Relaxed structures from a DFT study of As on Si's site at the 90° Shockley partial in Si (Fd-3m)

They can include metastable forms and reference structures, such as a clean host or a free molecule. Learned potentials proposed many of the starting structures, and made any amorphous part.

The defect in the dipole's cell (AsSi575, charge +1), relaxed in r2SCAN:
576
Lattice="18.8602 -18.9094 0.0129 21.0645 18.9094 -0.0214 0 0 15.3992" pbc="T T T"
Si 19.643 -16.151 0.019
Si 21.831 -15.348 0.02
Si 15.075 -12.995 0.018
Si 21.74 -12.991 0.014
Si 17.297 -12.201 0.017
Si 23.924 -12.161 0.012
Si 10.55 -9.858 0.017
Si 17.263 -9.836 0.013
Si 23.899 -9.82 0.009
Si 19.489 -9.052 0.012
Si 19.518 -6.692 0.012
Si 26.127 -6.699 0
Si 8.259 -5.882 0.011
Si 15.071 -5.896 0.006
Si 21.746 -5.903 0.008
Si 28.34 -5.933 0.022
Si 28.382 -3.587 0.03
Si 15.168 -3.529 0.004
Si 21.849 -3.545 0.009
Si 3.681 -2.758 0.02
Si 17.441 -2.756 0.005
Si 24.084 -2.757 0.001
Si 17.737 -0.406 0.013
Si 1.084 0.396 0.03
Si 19.975 0.398 -0.005
Si 20.257 2.747 0.006
Si 34.027 2.694 0.035
Si 7.34 2.791 0.002
Si 13.744 2.895 0.017
Si 22.506 3.545 0.007
Si 15.953 3.606 0.007
Si 36.235 3.551 0.003
Si 29.365 5.849 0.018
Si 16.014 5.941 0.01
Si 22.613 5.903 0.004
Si 31.614 6.649 0.008
Si 18.225 6.711 0.003
Si 24.857 6.681 0.009
Si 24.89 9.047 0.004
Si 11.643 9.062 -0.009
Si 18.247 9.057 0.005
Si 13.848 9.826 0.025
Si 20.455 9.849 -0.001
Si 27.125 9.83 0.016
Si 20.422 12.204 -0.003
Si 27.103 12.206 0.002
Si 16.021 12.939 -0.012
Si 22.631 12.995 -0.004
Si 22.538 15.353 -0.007
Si 18.109 16.131 -0.01
Si 3.35 -0.398 0.081
Si 7.631 0.428 0.072
Si 29.301 3.456 0.098
Si 13.827 12.159 0.058
Si 30.597 -2.853 0.151
Si 13.349 0.613 0.263
Si 31.142 -0.611 0.692
Si 11.136 0.617 1.255
Si 33.35 -0.608 1.672
Si 11.72 -3.423 1.806
Si 10.579 2.868 1.76
Si 16.327 -16.148 1.945
Si 18.528 -15.344 1.944
Si 18.425 -12.988 1.94
Si 25.025 -12.96 1.923
Si 13.901 -12.252 1.941
Si 20.632 -12.198 1.937
Si 13.894 -9.86 1.931
Si 20.598 -9.842 1.933
Si 27.187 -9.82 1.907
Si 16.135 -9.061 1.94
Si 29.405 -9.096 1.926
Si 9.431 -9.039 1.945
Si 22.806 -9.043 1.935
Si 29.399 -6.776 1.933
Si 16.167 -6.685 1.942
Si 22.833 -6.693 1.932
Si 9.436 -6.634 1.931
Si 18.414 -5.907 1.938
Si 25.049 -5.912 1.926
Si 11.688 -5.822 1.87
Si 25.137 -3.56 1.928
Si 4.835 -3.534 1.949
Si 18.517 -3.543 1.941
Si 33.751 -2.899 1.93
Si 20.768 -2.752 1.931
Si 14.057 -2.7 1.909
Si 21.043 -0.401 1.913
Si 27.603 -0.433 1.887
Si 23.315 0.388 1.865
Si 37.714 0.402 1.918
Si 23.618 2.737 1.917
Si 4.076 2.76 1.934
Si 16.966 2.756 1.937
Si 32.738 3.391 1.94
Si 19.192 3.547 1.934
Si 25.914 3.493 1.921
Si 6.228 3.608 1.905
Si 12.712 3.731 1.921
Si 32.725 5.805 1.927
Si 19.295 5.902 1.929
Si 25.985 5.869 1.921
Si 12.734 6.038 1.931
Si 14.949 6.74 1.935
Si 21.519 6.698 1.929
Si 8.342 6.767 1.862
Si 28.267 9.031 1.937
Si 14.953 9.067 1.946
Si 21.554 9.058 1.927
Si 17.152 9.848 1.929
Si 23.779 9.847 1.927
Si 17.118 12.191 1.928
Si 23.755 12.211 1.924
Si 19.31 12.987 1.923
Si 25.979 13.009 1.927
Si 19.214 15.337 1.916
Si 21.399 16.142 1.917
Si 21.085 18.501 1.927
Si 31.591 -6.009 2.018
Si 27.355 -2.791 1.959
Si 7.058 -2.706 1.957
Si 14.529 -0.372 2.01
Si 4.481 0.414 2.001
Si 16.747 0.402 1.961
Si 30.397 2.635 2.045
Si 28.245 6.629 1.966
Si 31.575 -3.682 2.089
Si 6.793 -0.339 2.107
Si 29.797 0.335 2.334
Si 11.234 -0.341 3.462
Si 34.259 0.337 3.685
Si 9.468 3.683 3.695
Si 26.089 -9.071 3.839
Si 12.777 -9.029 3.848
Si 12.793 -6.63 3.825
Si 24.073 -2.761 3.849
Si 10.66 -2.648 3.754
Si 24.29 -0.407 3.825
Si 36.571 -0.419 3.787
Si 1.105 0.404 3.847
Si 26.507 0.368 3.779
Si 33.992 2.702 3.835
Si 13.685 2.783 3.828
Si 22.524 3.541 3.844
Si 36.214 3.534 3.838
Si 22.627 5.904 3.847
Si 9.45 6.008 3.764
Si 24.873 6.684 3.845
Si 24.909 9.06 3.845
Si 20.414 12.194 3.848
Si 27.147 12.252 3.846
Si 22.62 12.985 3.847
Si 22.521 15.341 3.841
Si 18.11 16.144 3.839
Si 19.648 -16.147 3.87
Si 21.834 -15.342 3.87
Si 15.068 -13.01 3.861
Si 21.735 -12.992 3.863
Si 17.291 -12.212 3.862
Si 23.927 -12.195 3.858
Si 10.549 -9.868 3.865
Si 23.89 -9.852 3.856
Si 17.264 -9.848 3.86
Si 19.489 -9.06 3.858
Si 19.52 -6.701 3.857
Si 26.092 -6.744 3.85
Si 28.307 -6.043 3.854
Si 15.055 -5.869 3.864
Si 21.745 -5.906 3.856
Si 8.322 -5.803 3.865
Si 28.329 -3.735 3.864
Si 21.846 -3.551 3.852
Si 34.82 -3.613 3.882
Si 15.127 -3.492 3.87
Si 8.311 -3.388 3.854
Si 3.656 -2.767 3.865
Si 17.421 -2.742 3.867
Si 3.337 -0.407 3.871
Si 17.722 -0.393 3.922
Si 13.431 0.426 3.901
Si 19.994 0.396 3.872
Si 20.272 2.748 3.854
Si 26.982 2.695 3.879
Si 7.295 2.893 3.857
Si 15.902 3.555 3.857
Si 29.358 5.822 3.918
Si 15.992 5.907 3.859
Si 31.608 6.637 3.858
Si 18.207 6.689 3.852
Si 11.642 6.773 3.852
Si 18.236 9.039 3.85
Si 11.638 9.093 3.858
Si 13.855 9.818 3.877
Si 20.444 9.838 3.852
Si 27.149 9.859 3.855
Si 13.84 12.142 3.908
Si 16.019 12.955 3.862
Si 30.463 -2.872 4.025
Si 29.317 3.425 3.982
Si 7.704 0.603 4.124
Si 29.904 -0.623 4.539
Si 9.908 0.608 5.124
Si 27.689 -0.618 5.523
Si 10.445 2.852 5.628
Si 11.71 -3.433 5.739
Si 33.415 -0.434 5.716
Si 37.7 0.395 5.706
Si 8.357 6.747 5.714
Si 21.105 18.508 5.743
Si 16.302 -16.156 5.787
Si 18.51 -15.356 5.793
Si 18.415 -12.998 5.79
Si 25.023 -12.945 5.796
Si 13.943 -12.204 5.784
Si 20.623 -12.208 5.789
Si 20.587 -9.852 5.786
Si 13.917 -9.829 5.771
Si 27.194 -9.829 5.76
Si 22.795 -9.061 5.78
Si 29.399 -9.066 5.794
Si 9.429 -9.045 5.79
Si 16.152 -9.046 5.782
Si 16.181 -6.68 5.778
Si 22.815 -6.715 5.782
Si 29.396 -6.744 5.802
Si 9.434 -6.644 5.786
Si 31.6 -6.002 5.843
Si 18.426 -5.905 5.781
Si 25.026 -5.946 5.775
Si 11.681 -5.83 5.764
Si 4.82 -3.552 5.78
Si 25.086 -3.611 5.778
Si 18.531 -3.547 5.779
Si 27.295 -2.9 5.769
Si 20.781 -2.752 5.779
Si 33.705 -2.796 5.784
Si 7.028 -2.709 5.771
Si 14.018 -2.694 5.818
Si 21.062 -0.402 5.791
Si 4.319 0.407 5.822
Si 16.588 0.408 5.845
Si 23.3 0.402 5.772
Si 4.079 2.772 5.783
Si 16.955 2.75 5.784
Si 23.598 2.752 5.78
Si 19.19 3.54 5.776
Si 25.87 3.528 5.781
Si 32.86 3.51 5.788
Si 6.236 3.63 5.801
Si 12.658 3.584 5.754
Si 12.703 5.929 5.762
Si 19.294 5.899 5.776
Si 25.971 5.894 5.78
Si 32.787 5.883 5.776
Si 14.914 6.697 5.784
Si 21.522 6.688 5.773
Si 28.226 6.666 5.81
Si 14.935 9.037 5.798
Si 21.554 9.049 5.773
Si 28.259 9.051 5.787
Si 17.143 9.816 5.776
Si 23.78 9.834 5.772
Si 17.121 12.157 5.772
Si 23.751 12.199 5.768
Si 19.305 12.986 5.771
Si 25.972 12.992 5.77
Si 19.217 15.343 5.766
Si 21.405 16.146 5.767
Si 31.579 -3.68 5.896
Si 6.528 -0.374 5.883
Si 14.265 -0.333 5.947
Si 30.639 2.677 5.888
Si 31.232 0.37 6.175
Si 9.814 -0.373 7.309
Si 26.772 0.329 7.536
Si 10.409 -2.681 7.596
Si 24.449 -0.413 7.639
Si 34.521 0.369 7.601
Si 9.465 3.676 7.587
Si 9.441 5.998 7.641
Si 19.641 -16.151 7.719
Si 21.829 -15.348 7.72
Si 15.075 -12.995 7.714
Si 21.739 -12.991 7.714
Si 17.296 -12.201 7.717
Si 23.924 -12.162 7.712
Si 10.55 -9.861 7.716
Si 17.263 -9.836 7.712
Si 23.898 -9.82 7.708
Si 12.786 -9.05 7.697
Si 19.489 -9.052 7.711
Si 26.106 -9.04 7.685
Si 12.815 -6.665 7.675
Si 19.519 -6.691 7.711
Si 26.126 -6.7 7.7
Si 8.259 -5.883 7.71
Si 15.071 -5.895 7.705
Si 21.747 -5.903 7.708
Si 28.338 -5.935 7.722
Si 28.382 -3.59 7.729
Si 34.81 -3.636 7.683
Si 8.186 -3.509 7.699
Si 15.168 -3.529 7.704
Si 21.85 -3.544 7.708
Si 3.681 -2.758 7.72
Si 17.442 -2.756 7.704
Si 24.085 -2.755 7.7
Si 17.737 -0.406 7.713
Si 36.729 -0.413 7.663
Si 1.084 0.396 7.73
Si 19.976 0.398 7.694
Si 20.258 2.748 7.706
Si 27.022 2.69 7.665
Si 34.021 2.703 7.71
Si 7.34 2.79 7.701
Si 13.744 2.895 7.716
Si 29.327 3.435 7.74
Si 22.509 3.545 7.705
Si 15.953 3.606 7.706
Si 36.228 3.551 7.704
Si 29.364 5.831 7.72
Si 16.014 5.942 7.708
Si 22.615 5.902 7.704
Si 31.61 6.647 7.697
Si 11.646 6.74 7.682
Si 18.225 6.711 7.702
Si 24.859 6.679 7.705
Si 24.891 9.046 7.703
Si 11.643 9.062 7.69
Si 18.247 9.057 7.704
Si 13.848 9.825 7.724
Si 20.455 9.849 7.698
Si 27.126 9.828 7.713
Si 20.422 12.204 7.696
Si 27.104 12.205 7.701
Si 16.02 12.939 7.688
Si 22.631 12.994 7.695
Si 22.538 15.353 7.692
Si 18.106 16.132 7.689
Si 3.35 -0.399 7.781
Si 7.63 0.428 7.771
Si 13.826 12.158 7.757
Si 30.595 -2.857 7.855
Si 13.349 0.613 7.963
Si 31.138 -0.615 8.358
Si 11.136 0.617 8.954
Si 33.341 -0.611 9.356
Si 11.72 -3.423 9.506
Si 10.578 2.868 9.459
Si 16.326 -16.148 9.64
Si 18.527 -15.344 9.645
Si 18.425 -12.988 9.638
Si 25.024 -12.96 9.623
Si 13.901 -12.252 9.637
Si 20.632 -12.197 9.637
Si 13.894 -9.86 9.629
Si 20.598 -9.842 9.633
Si 27.186 -9.82 9.606
Si 16.134 -9.061 9.639
Si 29.404 -9.097 9.626
Si 9.431 -9.039 9.642
Si 22.806 -9.043 9.634
Si 29.4 -6.778 9.632
Si 16.167 -6.685 9.641
Si 22.833 -6.693 9.632
Si 9.436 -6.634 9.63
Si 18.414 -5.907 9.637
Si 25.049 -5.911 9.625
Si 11.688 -5.822 9.569
Si 25.137 -3.559 9.627
Si 4.835 -3.534 9.649
Si 18.516 -3.543 9.64
Si 33.75 -2.9 9.627
Si 20.768 -2.753 9.63
Si 14.057 -2.7 9.608
Si 21.042 -0.401 9.613
Si 27.607 -0.432 9.581
Si 23.314 0.388 9.562
Si 37.713 0.402 9.613
Si 23.616 2.737 9.619
Si 4.076 2.76 9.634
Si 16.966 2.756 9.636
Si 32.738 3.392 9.624
Si 19.192 3.547 9.633
Si 25.91 3.494 9.608
Si 6.227 3.607 9.605
Si 12.712 3.73 9.621
Si 32.725 5.806 9.616
Si 19.295 5.902 9.629
Si 25.983 5.869 9.621
Si 12.735 6.038 9.63
Si 14.949 6.739 9.634
Si 21.519 6.698 9.627
Si 8.342 6.767 9.562
Si 28.267 9.034 9.638
Si 14.953 9.067 9.645
Si 21.554 9.058 9.626
Si 17.152 9.847 9.629
Si 23.779 9.847 9.625
Si 17.118 12.19 9.626
Si 23.755 12.211 9.623
Si 19.31 12.987 9.622
Si 25.979 13.009 9.626
Si 19.214 15.337 9.613
Si 21.399 16.142 9.615
Si 21.085 18.5 9.626
Si 31.592 -6.013 9.72
Si 27.355 -2.79 9.656
Si 7.058 -2.706 9.656
Si 14.529 -0.372 9.709
Si 4.48 0.414 9.7
Si 16.747 0.402 9.661
Si 30.397 2.634 9.717
Si 28.243 6.632 9.651
Si 31.575 -3.688 9.787
Si 6.793 -0.339 9.807
Si 29.806 0.334 10.015
Si 11.234 -0.341 11.162
Si 34.259 0.328 11.369
Si 9.469 3.683 11.395
Si 26.09 -9.071 11.539
Si 12.778 -9.029 11.546
Si 26.092 -6.743 11.55
Si 12.793 -6.629 11.525
Si 24.071 -2.763 11.547
Si 10.659 -2.648 11.454
Si 24.284 -0.409 11.523
Si 36.574 -0.421 11.483
Si 1.105 0.404 11.546
Si 26.504 0.359 11.472
Si 33.995 2.692 11.511
Si 13.685 2.783 11.527
Si 22.52 3.541 11.544
Si 36.218 3.534 11.538
Si 22.625 5.905 11.547
Si 9.45 6.008 11.464
Si 31.613 6.64 11.548
Si 24.871 6.686 11.542
Si 18.236 9.039 11.55
Si 24.908 9.062 11.545
Si 20.414 12.194 11.547
Si 27.146 12.255 11.546
Si 22.62 12.985 11.546
Si 22.521 15.341 11.54
Si 18.112 16.142 11.537
Si 19.65 -16.147 11.569
Si 21.835 -15.342 11.57
Si 15.067 -13.01 11.556
Si 21.735 -12.992 11.562
Si 17.292 -12.213 11.562
Si 23.927 -12.194 11.557
Si 10.549 -9.864 11.564
Si 23.89 -9.852 11.555
Si 17.263 -9.848 11.559
Si 19.488 -9.061 11.558
Si 19.52 -6.701 11.557
Si 28.308 -6.043 11.553
Si 15.055 -5.869 11.564
Si 21.744 -5.907 11.555
Si 8.322 -5.802 11.564
Si 28.328 -3.736 11.562
Si 21.845 -3.552 11.551
Si 34.821 -3.613 11.576
Si 15.127 -3.492 11.57
Si 8.311 -3.387 11.554
Si 3.656 -2.767 11.564
Si 17.42 -2.743 11.566
Si 3.337 -0.406 11.57
Si 17.721 -0.393 11.621
Si 13.431 0.426 11.601
Si 19.993 0.396 11.571
Si 20.269 2.748 11.554
Si 26.96 2.688 11.581
Si 7.295 2.893 11.556
Si 29.281 3.455 11.612
Si 15.901 3.555 11.557
Si 29.356 5.849 11.618
Si 15.992 5.907 11.559
Si 18.207 6.689 11.552
Si 11.642 6.773 11.552
Si 11.638 9.093 11.558
Si 13.856 9.816 11.577
Si 20.444 9.838 11.551
Si 27.147 9.862 11.554
Si 13.841 12.139 11.608
Si 16.02 12.953 11.561
Si 30.464 -2.875 11.724
Si 7.704 0.603 11.823
Si 29.885 -0.625 12.221
Si 9.908 0.608 12.824
Si 27.68 -0.621 13.223
Si 10.445 2.852 13.328
Si 11.71 -3.433 13.439
Si 33.44 -0.434 13.411
Si 37.701 0.393 13.404
Si 8.357 6.748 13.414
Si 21.107 18.508 13.442
Si 16.305 -16.158 13.486
Si 18.512 -15.356 13.492
Si 18.415 -12.998 13.49
Si 25.024 -12.945 13.496
Si 13.945 -12.211 13.484
Si 20.624 -12.208 13.489
Si 20.587 -9.853 13.486
Si 13.912 -9.832 13.471
Si 27.194 -9.829 13.459
Si 16.15 -9.051 13.482
Si 22.795 -9.061 13.48
Si 29.4 -9.066 13.494
Si 9.429 -9.044 13.49
Si 16.179 -6.682 13.478
Si 22.815 -6.715 13.481
Si 29.397 -6.743 13.501
Si 9.434 -6.643 13.486
Si 31.602 -6.003 13.542
Si 18.424 -5.907 13.481
Si 25.026 -5.947 13.475
Si 11.681 -5.83 13.463
Si 4.819 -3.551 13.48
Si 25.084 -3.612 13.477
Si 18.529 -3.548 13.479
Si 27.294 -2.904 13.468
Si 20.78 -2.753 13.479
Si 33.708 -2.802 13.482
Si 7.028 -2.709 13.471
Si 14.018 -2.694 13.518
Si 21.059 -0.403 13.49
Si 4.319 0.407 13.522
Si 16.588 0.408 13.545
Si 23.298 0.401 13.472
Si 4.08 2.772 13.483
Si 16.953 2.75 13.484
Si 23.591 2.751 13.48
Si 19.188 3.54 13.476
Si 25.862 3.534 13.481
Si 32.927 3.52 13.489
Si 6.237 3.63 13.5
Si 12.658 3.584 13.454
Si 12.703 5.929 13.462
Si 19.293 5.899 13.476
Si 25.964 5.898 13.48
Si 32.777 5.891 13.476
Si 14.915 6.696 13.484
Si 21.521 6.689 13.473
Si 28.218 6.673 13.511
Si 14.936 9.036 13.499
Si 21.554 9.049 13.473
Si 28.257 9.058 13.487
Si 17.144 9.816 13.476
Si 23.779 9.835 13.472
Si 17.122 12.157 13.472
Si 23.751 12.2 13.468
Si 19.306 12.986 13.471
Si 25.971 12.994 13.47
Si 19.218 15.343 13.465
Si 21.406 16.145 13.466
Si 31.581 -3.679 13.595
Si 6.528 -0.374 13.583
Si 14.265 -0.333 13.647
As 30.637 2.675 13.585
Si 31.232 0.295 13.88
Si 9.815 -0.373 15.009
Si 26.769 0.321 15.24
Si 10.409 -2.681 15.296
Si 24.444 -0.414 15.34
Si 34.527 0.364 15.309
Si 9.465 3.676 15.287
Si 9.442 5.998 15.341
Si 12.787 -9.051 15.398
Si 26.107 -9.039 15.385
Si 12.815 -6.665 15.375
Si 34.812 -3.634 15.386
Si 8.186 -3.509 15.398
Si 36.736 -0.414 15.364
Si 27.006 2.682 15.36
Si 11.646 6.74 15.382
